Relaxed surfaces of RhAsSe (P213)

Miller indices refer to the conventional cell with roughly a = 6.0 Å. A slab's termination, or an adsorbate's site, needn't be the most stable one. Unless it was free, the lattice is the bulk crystal's, which may come from another functional.

A (100) slab (8 As, 8 Rh and 8 Se atoms), relaxed in r2SCAN:
24
Lattice="5.9692 0 0 0 5.9692 0 0 0 24.7045" pbc="T T F"
Se 2.315 0.748 7.18
As 0.806 3.788 7.233
Rh 2.944 2.992 8.013
Rh 0.053 5.902 8.008
Se 5.307 2.291 8.497
As 3.708 5.269 8.567
As 2.284 2.257 10.157
Se 0.708 5.247 10.172
Rh 3.034 0.016 10.828
Rh 0.027 2.939 10.877
Se 3.69 3.671 11.55
As 5.27 0.694 11.565
As 0.699 3.678 13.14
Se 2.279 0.686 13.155
Rh 5.942 5.924 13.827
Rh 2.935 3.001 13.876
Se 5.261 2.263 14.533
As 3.685 5.241 14.547
As 2.261 2.284 16.137
Se 0.662 5.276 16.207
Rh 3.025 0.008 16.692
Rh 5.916 2.917 16.696
As 5.163 0.804 17.471
Se 3.654 3.732 17.524

A (201) slab (16 As, 16 Rh and 16 Se atoms), relaxed in r2SCAN:
48
Lattice="5.9692 0 0 0 13.3475 0 0 0 24.4601" pbc="T T F"
As 5.862 12.406 7.221
As 0.797 8.871 7.334
Rh 5.881 1.286 7.793
Se 5.272 7.028 7.824
Rh 2.974 7.972 7.798
Se 0.759 3.648 7.884
Se 3.563 1.599 8.343
Se 2.246 11.693 8.465
Rh 5.897 10.66 8.838
Rh 3.017 3.998 8.974
As 3.633 9.73 9.21
As 2.234 6.312 9.334
As 5.308 4.293 9.793
As 0.63 0.948 9.978
Rh 2.892 0.022 10.232
Rh 0.012 6.622 10.26
Se 5.189 12.387 10.547
Se 0.632 9.027 10.64
Se 2.317 3.611 11.233
Se 3.675 6.985 11.167
Rh 5.945 2.66 11.538
Rh 2.953 9.39 11.546
As 3.694 1.71 11.856
As 2.22 11.705 11.93
As 5.205 9.651 12.53
As 0.709 6.299 12.604
Rh 2.96 5.348 12.923
Rh 5.938 11.966 12.914
Se 5.301 4.398 13.227
Se 0.69 1.023 13.293
Se 3.617 12.329 13.82
Se 2.205 8.969 13.913
Rh 2.996 1.387 14.2
Rh 5.876 7.987 14.228
As 3.615 7.06 14.482
As 2.324 3.716 14.668
As 5.218 1.696 15.126
As 0.648 11.626 15.251
Rh 0.033 4.01 15.486
Rh 2.913 10.696 15.622
Se 5.231 9.663 15.995
Se 0.578 6.409 16.117
Se 2.287 0.981 16.636
Se 3.744 4.361 16.576
Rh 5.959 0.036 16.662
Rh 2.896 6.722 16.667
As 3.781 12.485 17.126
As 2.877 8.95 17.239

A (210) slab (16 As, 16 Rh and 16 Se atoms), relaxed in r2SCAN:
48
Lattice="5.9692 0 0 0 13.3475 0 0 0 26.8944" pbc="T T F"
Se 0.72 13.159 7.208
Rh 2.924 13.327 8.32
Se 5.313 3.078 9.027
As 5.253 13.077 9.093
As 3.792 9.695 9.155
Rh 3.007 3.841 9.618
Rh 5.894 10.755 9.551
Se 0.727 8.363 9.746
As 0.831 4.838 9.801
Se 2.306 11.556 9.769
As 2.242 1.619 9.879
Rh 0.021 1.312 10.808
Rh 2.958 8.139 10.816
As 5.257 7.694 11.598
Se 3.688 1.031 11.758
As 3.67 4.396 11.822
Se 5.263 11.08 11.794
Rh 5.929 5.359 12.059
Rh 2.966 12.018 12.151
Se 2.248 6.278 12.395
As 0.709 12.97 12.428
As 2.257 9.667 12.481
Se 0.685 3.015 12.557
Rh 0.007 9.275 13.386
Rh 2.992 2.738 13.508
Se 3.669 8.998 14.337
As 5.241 2.345 14.413
Se 5.233 5.735 14.499
As 3.694 12.39 14.467
Rh 5.951 13.342 14.743
Rh 2.944 6.653 14.836
Se 2.278 0.933 15.1
As 0.686 7.617 15.072
Se 0.704 10.981 15.137
As 2.273 4.319 15.296
Rh 5.943 3.873 16.078
Rh 3.005 10.701 16.086
As 5.226 10.394 17.016
Se 5.29 0.457 17.125
Se 3.712 3.65 17.149
As 3.815 7.175 17.093
Rh 2.91 1.258 17.343
Rh 0.022 8.172 17.277
As 0.808 2.318 17.739
As 2.269 12.283 17.801
Se 2.328 8.935 17.867
Rh 5.908 12.033 18.575
Se 3.705 12.202 19.686

A (111) slab (12 As, 12 Rh and 12 Se atoms), relaxed in r2SCAN with the first 17 atoms held:
36
Lattice="8.4417 0 0 4.2209 7.3107 0 0 0 25.1387" pbc="T T F"
Se 8.442 4.874 10.616
Rh 0 0 11.076
Rh 4.263 0.025 11.146
Rh 2.11 3.606 11.146
Rh 6.289 3.68 11.146
As 4.221 2.437 11.63
Se 7.453 1.866 12.448
Se 11.541 5.521 12.448
Se 6.331 7.234 12.448
As 9.439 3.013 13.259
As 6.331 4.94 13.259
As 9.555 6.668 13.259
Se 4.221 2.437 14.063
Rh 8.442 4.874 14.522
Rh 2.068 1.243 14.592
Rh 6.331 1.169 14.592
Rh 4.263 4.898 14.592
Se 0 0 7.166
Rh 8.463 2.404 7.888
Rh 6.292 6.091 7.888
Rh 10.571 6.127 7.888
As 8.442 4.874 8.191
Se 3.11 0.608 8.916
Se 6.361 2.39 8.916
Se 3.192 4.314 8.916
As 6.347 0.124 9.852
As 1.155 1.753 9.852
As 5.161 5.434 9.852
As 0 0 14.952
Se 7.323 3.116 15.957
Se 10.523 4.784 15.957
Se 7.479 6.721 15.957
As 5.214 0.633 16.713
As 2.162 2.479 16.713
As 5.287 4.199 16.713
Rh 4.221 2.437 17.769
